Relaxed point defects in Zr3O3N2 (Cmcm)

Each is one defect in a periodic cell, named by the atoms that it adds and removes. Nearby atoms may have rearranged, and its site needn't be the most stable one. Unless it was free, the lattice is the bulk crystal's, which may come from another functional.

Lu in place of one Zr atom (LuN40O60Zr59, charge +2, atomic moments summing to 0.7 μB), relaxed in r2SCAN:
160
Lattice="8.0965 10.6426 0 -8.0965 0 -10.6463 -4.0483 10.6426 10.6463" pbc="T T T"
N -2.03 8.477 -9.805
O -0.094 11.093 -9.361
Zr -2.037 7.325 -7.989
O -4.056 8.001 -7.984
Zr -8.186 1.887 -7.947
O -6.208 2.703 -7.775
O -2.033 5.769 -6.559
O -4.045 11.116 -6.567
O -6.156 5.773 -6.538
O 0.169 11.027 -6.548
N -3.997 3.235 -6.172
N -6.067 8.505 -6.163
N -2.027 8.473 -6.176
Zr -0.002 9.041 -5.957
Zr -5.879 3.799 -5.893
Zr -1.963 3.808 -5.932
Zr -4.035 9.112 -5.948
N -0.668 13.498 -5.706
N -1.666 12.995 -4.852
Zr -3.972 1.495 -4.676
Zr -2.035 6.826 -4.705
Zr -6.079 6.872 -4.7
Zr -4.14 12.183 -4.743
N -5.928 2.217 -4.487
N -1.992 2.154 -4.475
N 0.005 7.348 -4.494
N -8.1 7.48 -4.472
N -4.054 7.486 -4.489
Lu 0.259 11.92 -4.478
O -2.218 15.552 -4.151
O -2.019 4.846 -4.085
O -5.987 4.891 -4.067
O -0.092 9.947 -4.071
O -3.983 10.214 -4.104
O 4.016 10.171 -4.076
O -3.937 13.26 -2.818
O -2.033 7.881 -2.657
O 2.031 7.877 -2.652
O -10.127 7.981 -2.658
O -6.067 7.974 -2.66
Zr -0.001 8.487 -2.656
Zr -8.086 8.634 -2.654
Zr -4.036 8.618 -2.667
Zr 4.038 8.589 -2.651
Zr -6.061 13.932 -2.665
Zr -1.946 14.045 -2.656
O -4.004 2.625 -2.631
Zr -1.994 3.3 -2.642
O 0.035 13.322 -2.649
Zr 2.089 13.98 -2.638
O -4.039 10.193 -1.252
O 0.039 10.162 -1.268
O -1.958 15.517 -1.281
O 1.994 4.828 -1.194
O -6.066 4.876 -1.221
O -2.011 4.853 -1.212
O -8.096 10.197 -1.221
O 4.052 10.167 -1.23
O -6.054 15.482 -1.243
N -6.048 12.787 -0.866
N -2.014 12.823 -0.899
N -2.013 2.145 -0.817
N -0.004 7.418 -0.799
N 4.049 7.445 -0.831
N -8.096 7.483 -0.84
N -4.056 7.48 -0.841
N 2.036 12.786 -0.847
N -4.05 18.105 -0.836
Zr -0.008 1.522 -0.602
Zr -2.04 6.841 -0.601
Zr 2.026 6.822 -0.596
Zr -6.071 6.868 -0.613
Zr -8.102 12.173 -0.611
Zr -4.019 12.171 -0.636
Zr 0.016 12.165 -0.633
Zr 4.059 12.159 -0.628
Zr -6.075 17.475 -0.619
Zr -2.017 17.523 -0.614
Zr -2.025 3.801 0.63
Zr 1.984 3.79 0.643
Zr -8.099 9.125 0.624
Zr -4.055 9.135 0.599
Zr 0.016 9.118 0.586
Zr 4.046 9.096 0.613
Zr -6.069 14.426 0.619
Zr -2.016 14.441 0.614
Zr 2.017 14.451 0.615
Zr -4.062 19.723 0.625
N -6.077 8.518 0.836
N -2.025 8.537 0.81
N 2.028 8.486 0.84
N -4.045 13.83 0.824
N -0.004 13.818 0.82
N 4.043 13.823 0.836
N -2.027 19.141 0.843
N -0.009 3.131 0.91
N -8.128 13.813 0.882
O -8.114 11.116 1.248
O -4.022 11.128 1.2
O -0.004 11.109 1.208
O 4.045 11.097 1.227
O -6.082 16.403 1.222
O -2.021 16.423 1.199
O 2.023 16.439 1.235
O -2.053 5.802 1.259
O 2.017 5.77 1.258
Zr -2.026 7.45 2.633
Zr 3.991 12.643 2.614
Zr -4.045 12.666 2.647
Zr -0.021 12.654 2.637
O -2.026 13.343 2.635
O 1.993 13.33 2.639
Zr -6.071 7.373 2.654
Zr 2.013 7.352 2.669
O -4.057 8.07 2.654
O 0.001 8.061 2.659
Zr -8.097 12.662 2.668
O -6.077 13.303 2.658
O 6.028 13.375 2.683
Zr -2.014 17.974 2.663
O -4.047 18.607 2.651
O 0.001 18.665 2.656
O -2.019 5.924 4.059
O -8.054 11.12 4.113
O -4.056 11.116 4.088
O -0.009 11.109 4.086
O -1.989 16.402 4.08
O 2.03 16.438 4.086
N -6.084 8.5 4.486
N -2.032 8.557 4.493
N -4.03 13.816 4.471
N -0.023 13.799 4.476
N 3.926 13.822 4.462
N -2.014 19.103 4.483
Zr 5.751 14.672 4.559
Zr -4.067 9.135 4.707
Zr 0.007 9.13 4.7
Zr -2.026 14.434 4.71
Zr 1.931 14.474 4.689
Zr -0.008 19.75 4.708
Zr -0.03 12.149 5.94
Zr -4.034 12.159 5.944
Zr -2.01 17.457 5.938
Zr 2.021 17.501 5.946
Zr -2.034 6.927 5.965
N 2.025 12.739 6.154
N -2.023 12.773 6.179
N 0.009 18.109 6.166
N 4.033 18.138 6.171
O 1.974 15.486 6.542
O -4.075 10.191 6.568
O 0.009 10.186 6.556
O -1.996 15.474 6.562
O -4.036 13.254 8.01
O 0.016 13.279 7.987
Zr -2.018 13.926 8.002
O 2.018 18.585 7.997
Zr 4.031 19.272 7.994
O -4.048 10.179 9.454
N -2.025 12.772 9.83

Ge in place of one N atom (GeN19O30Zr30, charge -1), loosely relaxed in r2SCAN:
80
Lattice="0 -10.6426 0 0 0 10.6463 -10.1207 -5.3213 0" pbc="T T T"
Zr -4.028 -12.206 0.618
Zr -6.09 -6.882 0.616
Zr -0.001 -1.599 0.599
Zr -8.089 -12.207 0.695
Zr -2.03 -6.886 0.693
N -6.085 -12.789 0.826
N -8.099 -7.528 0.832
N -4.036 -7.471 0.821
N -2.02 -2.211 0.831
O -7.823 -10.181 1.146
O -2.312 -4.862 1.144
O -10.111 -15.585 1.161
O -4.077 -10.215 1.192
O -6.038 -4.892 1.193
O -8.065 -13.547 2.538
Zr -0.003 -8.694 2.527
O -2.053 -8.225 2.529
Zr -4.082 -8.684 2.628
O -6.089 -7.946 2.632
Zr -6.042 -3.36 2.631
O -4.024 -2.631 2.631
O 0.001 -2.596 2.646
Zr -8.129 -8.739 2.672
Zr -1.988 -3.433 2.674
Ge -10.112 -11.246 2.81
O -10.116 -15.503 4.051
O -4.026 -10.21 4.075
O -6.08 -4.887 4.078
O -7.514 -10.108 4.198
O -2.597 -4.794 4.198
N -6.068 -12.814 4.42
N -4.049 -7.497 4.421
N -0.004 -7.356 4.362
N -8.096 -7.491 4.468
N -2.021 -2.174 4.469
Zr -8.047 -12.084 4.629
Zr -2.072 -6.77 4.638
Zr -4.047 -12.192 4.665
Zr -6.068 -6.867 4.667
Zr 0 -1.553 4.694
Zr -10.118 -14.425 5.83
Zr -4.011 -9.114 5.902
Zr -6.109 -3.789 5.904
Zr -8.027 -9.098 5.953
Zr -2.093 -3.777 5.954
N -8.116 -13.789 6.108
N -2.006 -8.467 6.11
N 0.001 -3.202 6.137
N -6.019 -8.466 6.177
N -4.099 -3.146 6.176
O -8.184 -11.102 6.525
O -4.057 -11.095 6.529
O -6.068 -5.772 6.531
O -1.945 -5.782 6.53
O -0.003 -0.447 6.526
Zr 0.001 -2.076 7.95
O -6.121 -13.315 7.981
Zr -8.136 -12.666 7.972
Zr -4.082 -12.65 7.973
O 0 -8.08 7.958
O -8.07 -8.004 7.963
O -4 -7.997 7.985
Zr -6.034 -7.331 7.974
Zr -1.98 -7.347 7.975
O -2.051 -2.685 7.963
O -8.187 -11.143 9.422
O -4.014 -11.105 9.401
O -6.113 -5.783 9.401
O -1.935 -5.822 9.422
O -0.019 -0.545 9.382
N -8.143 -13.822 9.826
N -6.042 -8.504 9.771
N -1.975 -8.498 9.831
N -4.081 -3.18 9.769
N 0 -3.25 9.764
Zr -10.118 -14.532 9.938
Zr -8.065 -9.144 9.994
Zr -4.018 -9.117 10.007
Zr -6.102 -3.796 10.01
Zr -2.059 -3.823 9.996

Ge in place of one N atom (GeN19O30Zr30, charge +1), loosely relaxed in r2SCAN:
80
Lattice="0 -10.6426 0 0 0 10.6463 -10.1207 -5.3213 0" pbc="T T T"
Zr -8.045 -12.263 0.59
Zr -4.021 -12.222 0.609
Zr -6.098 -6.896 0.605
Zr -2.08 -6.938 0.582
Zr -0.002 -1.5 0.591
N -6.069 -12.81 0.818
N -8.116 -7.52 0.808
N -4.052 -7.492 0.815
N -2.001 -2.204 0.809
O -8.3 -10.241 1.219
O -4.052 -10.223 1.205
O -0.002 -10.154 1.185
O -6.06 -4.9 1.207
O -1.81 -4.924 1.216
Ge -10.11 -10.744 2.232
O -8.107 -13.314 2.587
Zr -4.075 -8.664 2.646
Zr -0.001 -8.597 2.624
O -6.094 -8 2.64
O -2.008 -7.98 2.586
Zr -6.048 -3.342 2.647
O -4.02 -2.674 2.635
Zr -8.204 -8.563 2.682
O -10.119 -7.579 2.667
Zr -1.91 -3.253 2.681
O -10.114 -15.449 4.07
O -8.005 -10.2 4.077
O -4.04 -10.22 4.072
O -6.066 -4.898 4.073
O -2.117 -4.88 4.079
N -6.07 -12.835 4.45
N -10.119 -12.776 4.513
N -8.105 -7.471 4.489
N -4.048 -7.514 4.45
N -2.013 -2.153 4.489
Zr -8.075 -12.194 4.716
Zr -4.049 -12.21 4.683
Zr -6.066 -6.888 4.685
Zr -2.044 -6.874 4.714
Zr -0.001 -1.475 4.716
Zr -10.119 -14.428 5.933
Zr -4.049 -9.163 5.921
Zr -8.088 -9.141 5.922
Zr -6.069 -3.841 5.921
Zr -2.032 -3.819 5.922
N -10.12 -8.518 6.14
N -6.065 -8.533 6.149
N -4.054 -3.21 6.149
N -8.084 -13.842 6.159
N -2.035 -8.521 6.159
O -8.094 -11.131 6.546
O -4.067 -11.147 6.536
O -6.06 -5.826 6.536
O -2.033 -5.81 6.545
O -0.004 -0.456 6.561
Zr 0.001 -2.069 7.946
O -6.075 -13.378 7.986
Zr -8.083 -12.693 7.972
Zr -4.055 -12.709 7.969
O -8.092 -8.061 7.973
O -4.046 -8.059 7.984
O 0 -8.026 7.972
Zr -6.062 -7.389 7.967
Zr -2.033 -7.373 7.969
O -2.029 -2.74 7.974
O -4.02 -11.153 9.401
O -8.066 -11.146 9.421
O -6.108 -5.831 9.4
O -2.068 -5.823 9.415
O -0.012 -0.504 9.375
N -8.119 -13.855 9.807
N -6.076 -8.549 9.796
N -2.003 -8.529 9.808
N -4.048 -3.229 9.797
N 0 -3.212 9.763
Zr 0 -9.187 9.928
Zr -4.061 -9.173 10.001
Zr -8.118 -9.144 9.973
Zr -6.062 -3.849 10.003
Zr -2.005 -3.822 9.973

Ge in place of one N atom (GeN19O30Zr30, charge +3), loosely relaxed in r2SCAN:
80
Lattice="0 -10.6426 0 0 0 10.6463 -10.1207 -5.3213 0" pbc="T T T"
Zr -7.907 -12.208 0.573
Zr -3.99 -12.188 0.617
Zr -6.129 -6.865 0.613
Zr -2.216 -6.885 0.572
Zr 0.001 -1.516 0.617
N -6.02 -12.786 0.829
N -8.119 -7.519 0.826
N -4.101 -7.466 0.827
N -1.998 -2.197 0.827
O 0 -10.052 1.122
O -8.412 -10.236 1.213
O -4.071 -10.196 1.206
O -6.048 -4.873 1.208
O -1.71 -4.916 1.21
Ge 0.001 -5.527 2.125
O -8.124 -13.311 2.554
O -1.996 -7.979 2.556
Zr -4.069 -8.662 2.667
Zr -0.001 -8.685 2.743
Zr -8.137 -8.574 2.715
O -6.089 -7.982 2.658
O -10.119 -7.706 2.667
Zr -6.055 -3.341 2.67
Zr -1.984 -3.258 2.712
O -4.027 -2.659 2.652
O -10.115 -15.49 4.085
O -7.96 -10.19 4.084
O -4.027 -10.207 4.082
O -6.079 -4.885 4.085
O -2.165 -4.87 4.085
N -10.118 -12.793 4.475
N -6.085 -12.824 4.458
N -8.094 -7.473 4.495
N -4.035 -7.504 4.459
N -2.026 -2.153 4.494
Zr -8.073 -12.182 4.722
Zr -4.067 -12.193 4.699
Zr -6.051 -6.872 4.699
Zr -2.048 -6.86 4.718
Zr -0.001 -1.529 4.727
Zr -4.041 -9.157 5.937
Zr -8.068 -9.137 5.937
Zr -6.078 -3.836 5.938
Zr -2.055 -3.815 5.935
Zr -10.12 -14.438 5.967
N -0.001 -3.206 6.135
N -8.095 -13.825 6.173
N -6.053 -8.518 6.163
N -2.024 -8.504 6.171
N -4.068 -3.195 6.163
O -4.083 -11.136 6.547
O -6.046 -5.815 6.549
O -8.123 -11.126 6.553
O -2.004 -5.805 6.552
O -0.006 -0.463 6.557
Zr 0.001 -2.081 7.925
O -6.095 -13.38 8.016
Zr -8.081 -12.661 7.971
Zr -4.064 -12.692 7.973
O -8.088 -8.06 7.977
O -4.025 -8.061 8.015
O 0 -8.032 7.971
Zr -6.053 -7.372 7.971
Zr -2.035 -7.338 7.969
O -2.035 -2.738 7.978
O 0.001 -0.504 9.346
O -7.939 -11.107 9.42
O -3.974 -11.129 9.405
O -6.15 -5.809 9.405
O -2.188 -5.785 9.417
Zr 0.001 -9.258 9.848
N -6.071 -8.531 9.809
N -4.051 -3.208 9.809
N -0.001 -3.162 9.781
N -8.17 -13.787 9.887
N -1.949 -8.465 9.888
Zr -4.08 -9.165 10.002
Zr -8.114 -9.107 9.96
Zr -6.04 -3.845 10.004
Zr -2.007 -3.787 9.961

Ge in place of one N atom (GeN19O30Zr30, atomic moments summing to 0.6 μB), loosely relaxed in r2SCAN:
80
Lattice="0 -10.6426 0 0 0 10.6463 -10.1207 -5.3213 0" pbc="T T T"
Zr -4.021 -12.195 0.619
Zr -6.096 -6.87 0.615
Zr -0.001 -1.61 0.598
Zr -8.034 -12.178 0.714
Zr -2.086 -6.858 0.711
N -6.075 -12.777 0.834
N -8.099 -7.517 0.831
N -4.045 -7.461 0.828
N -2.019 -2.2 0.833
O -10.113 -15.549 1.117
O -7.766 -10.163 1.145
O -2.362 -4.847 1.143
O -4.087 -10.205 1.188
O -6.028 -4.881 1.188
O -8.079 -13.579 2.508
O -2.042 -8.251 2.503
Zr -0.003 -8.779 2.58
Zr -4.083 -8.691 2.635
O -10.118 -7.932 2.644
O -6.086 -7.937 2.636
Zr -6.042 -3.367 2.638
O -4.027 -2.626 2.634
Ge -10.11 -11.289 2.746
Zr -8.11 -8.725 2.671
Zr -2.004 -3.421 2.673
O -10.119 -15.518 4.064
O -4.028 -10.21 4.078
O -6.08 -4.886 4.081
O -7.552 -10.113 4.192
O -2.566 -4.799 4.193
N -0.002 -7.38 4.32
N -6.083 -12.814 4.418
N -4.034 -7.497 4.42
N -8.091 -7.49 4.471
N -2.025 -2.174 4.471
Zr -8.052 -12.089 4.635
Zr -2.067 -6.774 4.641
Zr -4.054 -12.193 4.666
Zr -6.06 -6.867 4.668
Zr 0.001 -1.578 4.702
Zr -10.119 -14.442 5.861
Zr -4.006 -9.117 5.907
Zr -6.115 -3.792 5.909
Zr -8.017 -9.099 5.952
Zr -2.103 -3.779 5.953
N -8.125 -13.785 6.113
N -1.997 -8.463 6.115
N 0.001 -3.211 6.132
N -6.011 -8.468 6.177
N -4.107 -3.147 6.176
O -8.187 -11.103 6.527
O -4.06 -11.097 6.528
O -6.065 -5.773 6.531
O -1.939 -5.784 6.53
O -0.003 -0.46 6.53
Zr 0.001 -2.093 7.941
O -6.132 -13.316 7.991
Zr -8.134 -12.651 7.976
Zr -4.085 -12.647 7.971
O 0 -8.092 7.954
O -8.066 -8.012 7.965
O -3.989 -7.997 7.995
Zr -6.032 -7.327 7.971
Zr -1.983 -7.332 7.977
O -2.055 -2.692 7.965
O -8.186 -11.132 9.43
O -3.997 -11.096 9.399
O -6.128 -5.774 9.399
O -1.944 -5.812 9.429
O -0.009 -0.542 9.355
N -6.034 -8.494 9.774
N -4.089 -3.171 9.773
N -0.001 -3.233 9.776
Zr -10.119 -14.567 9.881
N -8.164 -13.795 9.859
N -1.954 -8.474 9.862
Zr -8.054 -9.135 9.991
Zr -4.02 -9.117 10.004
Zr -6.101 -3.795 10.008
Zr -2.071 -3.814 9.992

Ge in place of one N atom (GeN19O30Zr30, charge +2, atomic moments summing to 0.6 μB), loosely relaxed in r2SCAN:
80
Lattice="0 -10.6426 0 0 0 10.6463 -10.1207 -5.3213 0" pbc="T T T"
Zr -7.978 -12.251 0.586
Zr -4.004 -12.213 0.611
Zr -6.112 -6.889 0.607
Zr -2.143 -6.926 0.582
Zr 0.001 -1.512 0.601
N -6.048 -12.801 0.821
N -8.117 -7.526 0.814
N -4.07 -7.484 0.818
N -1.998 -2.206 0.815
O -8.336 -10.245 1.213
O -4.061 -10.216 1.201
O 0.001 -10.116 1.153
O -6.051 -4.894 1.202
O -1.783 -4.927 1.209
Ge -10.112 -10.773 2.185
O -8.114 -13.326 2.568
O -6.094 -8.001 2.644
O -2 -7.994 2.567
O -4.017 -2.678 2.638
Zr -4.076 -8.672 2.654
Zr -8.182 -8.573 2.694
Zr 0 -8.648 2.69
O -10.117 -7.613 2.665
Zr -6.044 -3.349 2.655
Zr -1.932 -3.261 2.691
O -10.114 -15.469 4.076
O -7.99 -10.202 4.078
O -4.035 -10.222 4.073
O -6.067 -4.9 4.075
O -2.135 -4.882 4.081
N -6.075 -12.837 4.448
N -4.04 -7.518 4.45
N -10.117 -12.784 4.489
N -8.099 -7.477 4.491
N -2.016 -2.159 4.49
Zr -8.068 -12.192 4.718
Zr -4.054 -12.21 4.686
Zr -6.06 -6.889 4.687
Zr -2.049 -6.871 4.715
Zr -10.12 -6.826 4.723
Zr -4.045 -9.168 5.925
Zr -8.079 -9.144 5.926
Zr -6.07 -3.846 5.925
Zr -2.04 -3.823 5.925
Zr -10.118 -14.434 5.95
N -10.119 -8.525 6.137
N -8.087 -13.84 6.161
N -6.058 -8.533 6.151
N -2.029 -8.519 6.16
N -4.058 -3.211 6.152
O -4.07 -11.15 6.537
O -8.1 -11.134 6.548
O -6.055 -5.828 6.538
O -2.022 -5.814 6.547
O -0.002 -0.46 6.558
Zr -10.118 -7.401 7.936
O -10.118 -13.357 7.971
O -6.081 -13.387 7.995
Zr -8.078 -12.685 7.969
Zr -4.056 -12.709 7.966
O -8.088 -8.068 7.973
O -4.036 -8.068 7.995
Zr -6.058 -7.388 7.965
Zr -2.034 -7.365 7.967
O -2.03 -2.745 7.974
O -3.998 -11.15 9.399
O -8.012 -11.138 9.419
O -6.123 -5.827 9.399
O -2.114 -5.816 9.414
O -0.003 -0.504 9.359
N -8.134 -13.833 9.837
N -10.12 -8.514 9.77
N -6.073 -8.547 9.8
N -1.983 -8.509 9.839
N -4.047 -3.225 9.801
Zr -10.119 -14.547 9.891
Zr -4.07 -9.179 9.995
Zr -8.114 -9.135 9.965
Zr -6.049 -3.855 9.998
Zr -2.004 -3.814 9.965

Mg in place of one Zr atom (MgN20O30Zr29, charge -2), loosely relaxed in r2SCAN:
80
Lattice="0 -10.6426 0 0 0 10.6463 -10.1207 -5.3213 0" pbc="T T T"
Zr -4.048 -12.172 0.611
Zr -6.068 -6.851 0.612
Zr -10.119 -6.809 0.624
Zr -8.141 -12.192 0.659
Zr -1.974 -6.871 0.66
N -10.119 -12.767 0.808
N -6.058 -12.791 0.826
N -8.096 -7.461 0.837
N -4.059 -7.469 0.825
N -2.021 -2.14 0.837
O -10.117 -15.509 1.214
O -8.089 -10.175 1.238
O -4.038 -10.181 1.229
O -6.072 -4.86 1.228
O -2.022 -4.854 1.236
Mg -10.114 -14.02 2.658
O -8.05 -13.218 2.658
Zr -8.094 -8.602 2.66
Zr -4.012 -8.596 2.659
O -10.119 -7.945 2.659
O -6.073 -7.932 2.66
O -2.069 -7.892 2.66
Zr -6.107 -3.275 2.66
Zr -2.026 -3.282 2.66
O -4.043 -2.614 2.66
O -10.116 -15.511 4.107
O -8.09 -10.176 4.082
O -4.038 -10.181 4.09
O -6.071 -4.861 4.09
O -2.019 -4.854 4.082
N -10.118 -12.77 4.509
N -6.058 -12.79 4.493
N -8.096 -7.462 4.482
N -4.059 -7.469 4.494
N -2.021 -2.14 4.482
Zr -8.142 -12.193 4.66
Zr -4.048 -12.172 4.708
Zr -6.069 -6.851 4.707
Zr -1.974 -6.871 4.659
Zr -10.119 -6.809 4.695
Zr -8.105 -9.128 5.931
Zr -4.042 -9.106 5.929
Zr 0.001 -9.105 5.873
Zr -6.077 -3.785 5.929
Zr -2.013 -3.808 5.931
N -8.089 -13.828 6.162
N -10.119 -8.515 6.166
N -6.079 -8.507 6.169
N -2.03 -8.507 6.161
N -4.039 -3.186 6.167
O -8.102 -11.109 6.547
O -2.025 -5.787 6.547
O -4.055 -11.108 6.555
O -6.073 -5.786 6.555
O -0.005 -0.47 6.563
O -6.069 -13.33 7.982
Zr -8.111 -12.672 7.983
Zr -4.043 -12.68 7.982
O -8.098 -8.014 7.983
O -4.05 -8.008 7.983
O 0.001 -7.982 7.983
Zr -6.072 -7.359 7.983
Zr -2.005 -7.35 7.982
Zr -10.118 -7.35 7.983
O -2.022 -2.694 7.983
O -8.1 -11.109 9.418
O -4.053 -11.108 9.41
O -6.071 -5.786 9.411
O -2.024 -5.788 9.418
O -0.003 -0.469 9.404
N -8.088 -13.828 9.805
N -6.08 -8.506 9.797
N -2.031 -8.507 9.803
N -4.039 -3.185 9.798
N 0.001 -3.193 9.8
Zr -8.105 -9.128 10.035
Zr -4.043 -9.106 10.036
Zr -6.076 -3.785 10.036
Zr -2.013 -3.808 10.034
Zr 0 -9.103 10.093

Mg in place of one Zr atom (MgN20O30Zr29), loosely relaxed in r2SCAN:
80
Lattice="0 -10.6426 0 0 0 10.6463 -10.1207 -5.3213 0" pbc="T T T"
Zr -8.138 -12.178 0.644
Zr -4.071 -12.179 0.621
Zr -10.107 -6.842 0.611
Zr -6.065 -6.848 0.597
Zr -2.013 -6.839 0.563
N -8.079 -7.478 0.833
N -4.045 -7.465 0.815
N -2.029 -2.114 0.826
N -6.105 -12.785 0.896
N -0.028 -7.482 0.872
O -8.093 -10.182 1.237
O -4.012 -10.168 1.203
O -2.056 -4.846 1.207
O -0.106 -10.177 1.253
O -6.082 -4.87 1.252
Zr -4.076 -8.625 2.621
O -10.116 -7.95 2.644
O -6.082 -7.962 2.65
Zr -2.029 -3.233 2.641
Zr -8.119 -8.651 2.66
Zr -0.091 -8.705 2.724
O -2.07 -7.905 2.655
Zr -6.123 -3.271 2.698
O -4.078 -2.626 2.677
O -8.226 -13.262 2.789
O -9.976 -15.57 4.03
O -8.201 -10.245 4.108
O -4.103 -10.181 4.059
O -6.069 -4.859 4.098
O -1.94 -4.763 4.056
N -6.123 -12.768 4.504
N -8.101 -7.515 4.488
N -4.103 -7.482 4.491
N -2.034 -2.099 4.475
Zr -2.182 -6.704 4.584
Zr -4.067 -12.165 4.708
Zr -10.117 -6.828 4.716
Zr -6.13 -6.838 4.68
Zr -8.165 -12.271 4.818
N -0.289 -7.604 4.785
N -1.378 -8.175 5.843
Mg -9.858 -14.708 5.938
Zr -8.145 -9.17 5.921
Zr -4.152 -9.111 5.899
Zr -6.082 -3.805 5.975
Zr -2.04 -3.75 5.951
N -6.075 -8.575 6.142
N -8.042 -13.837 6.225
N -0.01 -3.232 6.183
N -4.064 -3.132 6.161
O -4.004 -11.074 6.55
O -6.099 -5.826 6.536
O -2.296 -5.721 6.503
O -8.099 -11.133 6.596
O -10.089 -5.863 6.566
O -3.923 -8.063 7.792
Zr -1.871 -7.272 7.885
O -6.044 -13.362 8.029
Zr -8.083 -12.699 8.024
Zr -4.05 -12.663 7.994
O -8.067 -8.019 7.975
Zr -6.045 -7.375 7.968
Zr -10.098 -7.345 7.968
O -2.026 -2.682 7.99
O -10.068 -13.206 8.186
O -1.918 -5.768 9.345
O -4.076 -11.11 9.416
O -10.096 -5.778 9.431
O -6.041 -5.792 9.398
O -8.075 -11.119 9.459
N -2.033 -8.464 9.74
N -10.102 -8.504 9.82
N -6.029 -8.502 9.758
N -4.046 -3.168 9.831
N -8.08 -13.847 9.869
Zr -8.083 -9.12 10.019
Zr -4.003 -9.12 9.999
Zr -0.009 -9.097 10.023
Zr -2.012 -3.779 10.026
Zr -6.074 -3.805 10.061

Mg in place of one Zr atom (MgN20O30Zr29, charge +2), loosely relaxed in r2SCAN:
80
Lattice="0 -10.6426 0 0 0 10.6463 -10.1207 -5.3213 0" pbc="T T T"
Zr -8.134 -12.169 0.611
Zr -4.09 -12.18 0.624
Zr -10.098 -6.872 0.594
Zr -6.064 -6.85 0.62
Zr -2.023 -6.846 0.674
N -8.075 -7.481 0.832
N -2.037 -2.107 0.82
N -6.122 -12.8 0.865
N -4.04 -7.472 0.879
N -0.021 -7.5 0.858
O -8.097 -10.188 1.23
O -4.044 -10.179 1.232
O -0.031 -10.184 1.224
O -6.088 -4.87 1.237
O -2.033 -4.845 1.247
Zr -0.01 -8.775 2.613
Zr -2.031 -3.219 2.631
O -0.002 -2.608 2.643
Zr -4.089 -8.656 2.659
Zr -8.123 -8.642 2.655
O -6.083 -7.962 2.679
O -2.02 -7.944 2.73
Zr -6.086 -3.307 2.655
O -4.069 -2.612 2.651
O -8.182 -13.296 2.77
O -9.975 -15.505 4.086
O -8.194 -10.223 4.09
O -4.123 -10.193 4.096
O -6.034 -4.872 4.096
O -2.095 -4.749 4.061
N -6.055 -12.777 4.472
N -8.123 -7.496 4.488
N -2.03 -2.119 4.488
N -4.107 -7.527 4.553
Zr -2.272 -6.648 4.564
Zr -7.983 -12.221 4.739
Zr -4.034 -12.168 4.714
N -0.228 -7.378 4.709
Zr -6.162 -6.836 4.681
Zr -0.019 -1.508 4.716
N -0.893 -8.071 5.531
Zr -8.188 -9.164 5.923
Mg -9.655 -14.825 6.004
Zr -4.289 -9.151 5.957
Zr -6.051 -3.819 5.973
Zr -2.054 -3.763 5.969
N -8.002 -13.784 6.162
N -6.146 -8.571 6.169
N -0.038 -3.229 6.176
N -4.056 -3.146 6.176
O -6.141 -5.822 6.54
O -2.211 -5.816 6.491
O -8.081 -11.122 6.558
O -4.015 -11.094 6.57
O -0.03 -0.569 6.582
O -3.925 -8.059 7.786
O -6.065 -13.352 8.018
Zr -8.108 -12.683 7.977
Zr -4.063 -12.669 8.011
O -8.095 -8.014 7.997
Zr -6.097 -7.352 7.999
O -2.042 -2.724 8.009
Zr -0.009 -2.046 7.984
O -0.05 -7.915 8.052
Zr -1.968 -7.203 8.089
O -8.102 -11.118 9.427
O -4.071 -11.105 9.427
O -6.054 -5.796 9.406
O -2.007 -5.762 9.429
O -0.009 -0.463 9.423
N -8.122 -13.838 9.801
N -10.114 -8.516 9.839
N -6.028 -8.496 9.774
N -2.055 -8.449 9.802
N -4.069 -3.174 9.836
Zr -8.087 -9.128 10.02
Zr -4.032 -9.135 10.043
Zr -0.019 -9.103 9.974
Zr -6.096 -3.8 10.029
Zr -2.036 -3.749 10.061

Mg in place of one Zr atom (MgN20O30Zr29, charge +4), loosely relaxed in r2SCAN:
80
Lattice="0 -10.6426 0 0 0 10.6463 -10.1207 -5.3213 0" pbc="T T T"
Zr -8.141 -12.121 0.573
Zr -4.1 -12.142 0.622
Zr -10.1 -6.859 0.563
Zr -6.058 -6.804 0.614
Zr -1.987 -6.822 0.674
N -8.065 -7.439 0.825
N -2.047 -2.08 0.812
N -6.141 -12.766 0.867
N 0.001 -7.504 0.853
N -4.012 -7.439 0.918
O -0.02 -10.181 1.168
O -8.085 -10.145 1.212
O -4.081 -10.138 1.246
O -6.098 -4.828 1.236
O -1.983 -4.823 1.236
Zr -10.066 -14.158 2.564
Zr -8.133 -8.609 2.629
Zr -6.068 -3.274 2.633
Zr -2.056 -3.22 2.58
O -4.076 -2.564 2.638
O -0.019 -2.616 2.624
Zr -4.098 -8.637 2.651
O -6.067 -7.938 2.705
O -1.896 -7.927 2.827
O -8.201 -13.226 2.855
O -9.728 -15.563 4.019
O -2.308 -4.78 4.013
O -8.257 -10.164 4.085
O -4.022 -10.118 4.144
O -6.03 -4.805 4.122
N -5.987 -12.703 4.485
N -8.136 -7.422 4.474
Zr -2.281 -6.639 4.489
N -2.045 -2.174 4.481
N -4.064 -7.427 4.583
Zr -6.182 -6.791 4.647
Zr -7.855 -12.127 4.718
Zr -3.986 -12.111 4.719
Zr -0.078 -1.555 4.664
N -0.794 -8.497 5.286
Mg -8.612 -4.895 5.791
Zr -8.188 -9.11 5.929
Zr -4.308 -9.118 6.015
N -1.484 -8.98 6.046
Zr -2.052 -3.791 5.96
Zr -6.002 -3.705 5.984
N -8.048 -13.681 6.076
N -6.149 -8.455 6.141
N -0.057 -3.224 6.139
N -4.026 -3.13 6.186
O -1.946 -5.947 6.378
O -10.069 -5.878 6.506
O -6.624 -5.691 6.487
O -4.063 -11.057 6.582
O -7.959 -11.047 6.551
O -3.961 -7.969 7.79
Zr -8.152 -12.628 7.942
O -6.067 -13.324 7.979
Zr -4.062 -12.629 8.028
O -8.118 -7.985 7.969
Zr -6.146 -7.271 7.997
O -2.043 -2.723 7.988
Zr -0.033 -2.006 7.96
O -0.057 -7.788 8.116
Zr -1.981 -7.174 8.141
O -8.12 -11.077 9.407
O -4.073 -11.058 9.43
O -6.018 -5.741 9.389
O -2.056 -5.727 9.446
O -0.018 -0.443 9.383
N -6.037 -8.424 9.747
N -8.115 -13.797 9.762
N -10.118 -8.484 9.816
N -2.063 -8.431 9.813
N -4.077 -3.125 9.833
Zr -0.004 -9.077 9.916
Zr -8.091 -9.094 10
Zr -4.045 -9.096 10.043
Zr -6.109 -3.752 10.013
Zr -2.04 -3.714 10.043
